Relaxed structures: Fm-3m LiF(100) on Cmc21 BaZnF4(010)

6 cells of LiF(100) on 2 of BaZnF4(010), with [011] along [001]; the film is strained by +2.8% and +0.1% in the plane and −0.7% along its normal. The learned potential PET-MAD placed the film on the substrate, for up to three pairs of terminations. DFT then relaxed up to 6 Å on each side of the interface, with the rest of the substrate held and the rest of the film rigid, and the same atoms of each slab alone.

The interface (12 Ba, 102 F, 54 Li and 12 Zn atoms), relaxed in r2SCAN+rVV10:
180
Lattice="0 5.7647 0 -8.4256 0 0 0 0 51.2" pbc="T T F"
F -6.321 4.337 6.71
F -2.108 4.337 6.71
F -6.319 1.526 7.138
F -2.107 1.526 7.138
Ba -4.216 2.943 7.65
Ba -0.003 2.943 7.65
Zn -6.32 5.641 8.148
Zn -2.107 5.641 8.148
F -4.212 5.594 8.403
F 0.001 5.594 8.403
F -6.318 3.821 9.234
F -2.105 3.821 9.234
F -6.318 0.862 9.897
F -2.105 0.862 9.897
F -8.425 2.649 10.637
F -4.212 2.649 10.637
Zn -6.319 2.677 10.832
Zn -2.106 2.677 10.832
Ba -4.213 5.754 11.613
Ba 0 5.754 11.613
F -6.319 4.236 12.002
F -2.106 4.236 12.002
F -6.319 1.475 12.406
F -2.106 1.475 12.406
F -4.213 4.358 13.834
F 0 4.358 13.834
F -4.213 1.354 14.238
F 0 1.354 14.238
Ba -6.319 2.872 14.627
Ba -2.106 2.872 14.627
Zn -4.213 5.557 15.42
Zn 0 5.557 15.42
F -6.319 5.519 15.593
F -2.106 5.519 15.593
F -4.213 3.696 16.302
F 0 3.696 16.302
F -4.213 0.813 17.102
F 0 0.813 17.102
F -6.319 2.636 17.81
F -2.106 2.636 17.81
Zn -4.213 2.674 17.983
Zn 0 2.674 17.983
Ba -6.319 5.754 18.776
Ba -2.106 5.754 18.776
F -4.213 4.236 19.165
F 0 4.236 19.165
F -4.213 1.475 19.57
F 0 1.475 19.57
F -6.319 4.358 20.997
F -2.106 4.358 20.997
F -6.319 1.354 21.401
F -2.106 1.354 21.401
Ba -4.213 2.873 21.82
Ba -0.001 2.855 21.793
F -0.002 5.503 22.605
Zn -6.367 5.562 22.567
Zn -2.062 5.562 22.567
F -4.215 5.549 22.782
F -6.381 3.765 23.547
F -2.051 3.763 23.546
F -6.483 0.903 24.19
F -1.951 0.902 24.192
F -4.218 2.658 24.815
Zn -6.321 2.708 25.234
Zn -2.116 2.708 25.234
F -0.006 2.709 25.28
Ba -4.219 5.711 25.598
Ba -0.006 5.756 26.073
F -6.237 4.288 26.377
F -2.201 4.289 26.375
F -6.13 1.402 26.652
F -2.311 1.403 26.653
F -4.228 5.685 28.381
Li -5.69 1.459 28.526
Li -2.771 1.457 28.527
Li -5.707 4.226 28.513
Li -2.755 4.226 28.52
F -4.231 2.849 28.565
F -7.159 5.697 28.63
F -1.305 5.697 28.637
F -7.106 2.848 28.759
F -1.361 2.849 28.765
Li -0.022 1.476 28.915
Li -0.021 4.206 28.918
Li -4.233 2.841 30.54
Li -4.233 5.713 30.547
F -5.628 1.376 30.582
F -2.839 1.376 30.584
F -5.629 4.295 30.592
F -2.838 4.295 30.594
F -0.02 1.385 30.729
Li -6.994 2.84 30.686
Li -1.474 2.839 30.688
F -0.02 4.286 30.737
Li -7.013 5.715 30.651
Li -1.453 5.715 30.652
Li -5.62 1.389 32.602
Li -2.848 1.389 32.602
Li -0.021 1.389 32.638
F -7.022 2.835 32.622
F -4.234 2.835 32.585
F -1.445 2.835 32.623
Li -5.621 4.283 32.603
Li -2.848 4.283 32.604
Li -0.021 4.283 32.64
F -7.025 5.719 32.624
F -4.234 5.719 32.596
F -1.443 5.719 32.624
F -5.638 1.395 34.586
F -2.83 1.395 34.586
F -0.021 1.395 34.586
Li -7.043 2.836 34.586
Li -4.234 2.836 34.586
Li -1.426 2.836 34.586
F -5.638 4.277 34.586
F -2.83 4.277 34.586
F -0.021 4.277 34.586
Li -7.043 5.718 34.586
Li -4.234 5.718 34.586
Li -1.426 5.718 34.586
Li -5.638 1.395 36.555
Li -2.83 1.395 36.555
Li -0.021 1.395 36.555
F -7.043 2.836 36.555
F -4.234 2.836 36.555
F -1.426 2.836 36.555
Li -5.638 4.277 36.555
Li -2.83 4.277 36.555
Li -0.021 4.277 36.555
F -7.043 5.718 36.555
F -4.234 5.718 36.555
F -1.426 5.718 36.555
F -5.638 1.395 38.524
F -2.83 1.395 38.524
F -0.021 1.395 38.524
Li -7.043 2.836 38.524
Li -4.234 2.836 38.524
Li -1.426 2.836 38.524
F -5.638 4.277 38.524
F -2.83 4.277 38.524
F -0.021 4.277 38.524
Li -7.043 5.718 38.524
Li -4.234 5.718 38.524
Li -1.426 5.718 38.524
Li -5.638 1.395 40.493
Li -2.83 1.395 40.493
Li -0.021 1.395 40.493
F -7.043 2.836 40.493
F -4.234 2.836 40.493
F -1.426 2.836 40.493
Li -5.638 4.277 40.493
Li -2.83 4.277 40.493
Li -0.021 4.277 40.493
F -7.043 5.718 40.493
F -4.234 5.718 40.493
F -1.426 5.718 40.493
F -5.636 1.394 42.464
F -2.827 1.394 42.464
F -0.019 1.394 42.464
Li -7.038 2.839 42.476
Li -4.229 2.839 42.476
Li -1.421 2.839 42.476
F -5.636 4.276 42.464
F -2.827 4.276 42.464
F -0.019 4.276 42.464
Li -7.038 5.721 42.476
Li -4.229 5.721 42.476
Li -1.421 5.721 42.476
Li -5.637 1.393 44.394
Li -2.829 1.393 44.394
Li -0.02 1.393 44.394
Li -5.637 4.276 44.394
Li -2.829 4.276 44.394
Li -0.02 4.276 44.394
F -7.038 2.836 44.475
F -4.229 2.836 44.475
F -1.421 2.836 44.475
F -7.038 5.718 44.475
F -4.229 5.718 44.475
F -1.421 5.718 44.475

The strained slab of Fm-3m LiF(100) alone (54 F and 54 Li atoms), relaxed in r2SCAN+rVV10:
108
Lattice="0 5.7647 0 -8.4256 0 0 0 0 30.24" pbc="T T F"
F -7.046 2.836 7.216
F -4.238 2.835 7.216
F -1.429 2.835 7.216
F -7.045 5.718 7.216
F -4.237 5.718 7.216
F -1.429 5.718 7.215
Li -5.642 1.393 7.275
Li -2.834 1.392 7.276
Li -0.026 1.393 7.274
Li -5.646 4.274 7.275
Li -2.836 4.276 7.275
Li -0.027 4.274 7.275
F -5.642 1.395 9.212
F -2.833 1.394 9.212
F -0.025 1.395 9.212
Li -7.048 2.835 9.2
Li -4.24 2.837 9.199
Li -1.431 2.833 9.2
F -5.643 4.277 9.212
F -2.834 4.277 9.212
F -0.025 4.277 9.212
Li -7.048 5.718 9.2
Li -4.24 5.717 9.199
Li -1.431 5.715 9.201
Li -5.644 1.395 11.182
Li -2.836 1.397 11.18
Li -0.027 1.395 11.183
F -7.048 2.837 11.182
F -4.239 2.837 11.182
F -1.43 2.836 11.182
Li -5.646 4.277 11.182
Li -2.837 4.28 11.184
Li -0.029 4.277 11.182
F -7.047 5.719 11.182
F -4.239 5.719 11.182
F -1.431 5.718 11.182
F -5.645 1.396 13.155
F -2.836 1.396 13.155
F -0.028 1.396 13.155
Li -7.049 2.838 13.155
Li -4.241 2.838 13.155
Li -1.432 2.838 13.155
F -5.645 4.279 13.155
F -2.836 4.279 13.155
F -0.028 4.279 13.155
Li -7.049 5.72 13.155
Li -4.241 5.72 13.155
Li -1.432 5.72 13.155
Li -5.645 1.396 15.123
Li -2.836 1.396 15.123
Li -0.028 1.396 15.123
F -7.049 2.838 15.123
F -4.241 2.838 15.123
F -1.432 2.838 15.123
Li -5.645 4.279 15.123
Li -2.836 4.279 15.123
Li -0.028 4.279 15.123
F -7.049 5.72 15.123
F -4.241 5.72 15.123
F -1.432 5.72 15.123
F -5.645 1.396 17.092
F -2.836 1.396 17.092
F -0.028 1.396 17.092
Li -7.049 2.838 17.092
Li -4.241 2.838 17.092
Li -1.432 2.838 17.092
F -5.645 4.279 17.092
F -2.836 4.279 17.092
F -0.028 4.279 17.092
Li -7.049 5.72 17.092
Li -4.241 5.72 17.092
Li -1.432 5.72 17.092
Li -5.645 1.396 19.061
Li -2.836 1.396 19.061
Li -0.028 1.396 19.061
F -7.049 2.838 19.061
F -4.241 2.838 19.061
F -1.432 2.838 19.061
Li -5.645 4.279 19.061
Li -2.836 4.279 19.061
Li -0.028 4.279 19.061
F -7.049 5.72 19.061
F -4.241 5.72 19.061
F -1.432 5.72 19.061
F -5.642 1.395 21.032
F -2.834 1.395 21.032
F -0.025 1.395 21.032
Li -7.044 2.84 21.044
Li -4.235 2.84 21.044
Li -1.427 2.84 21.044
F -5.642 4.278 21.032
F -2.834 4.278 21.032
F -0.025 4.278 21.032
Li -7.044 5.722 21.044
Li -4.235 5.722 21.044
Li -1.427 5.722 21.044
Li -5.644 1.395 22.962
Li -2.835 1.395 22.962
Li -0.026 1.395 22.962
F -7.044 2.837 23.043
F -4.236 2.837 23.043
F -1.427 2.837 23.043
Li -5.644 4.277 22.962
Li -2.835 4.277 22.962
Li -0.026 4.277 22.962
F -7.044 5.719 23.043
F -4.236 5.719 23.043
F -1.427 5.719 23.043
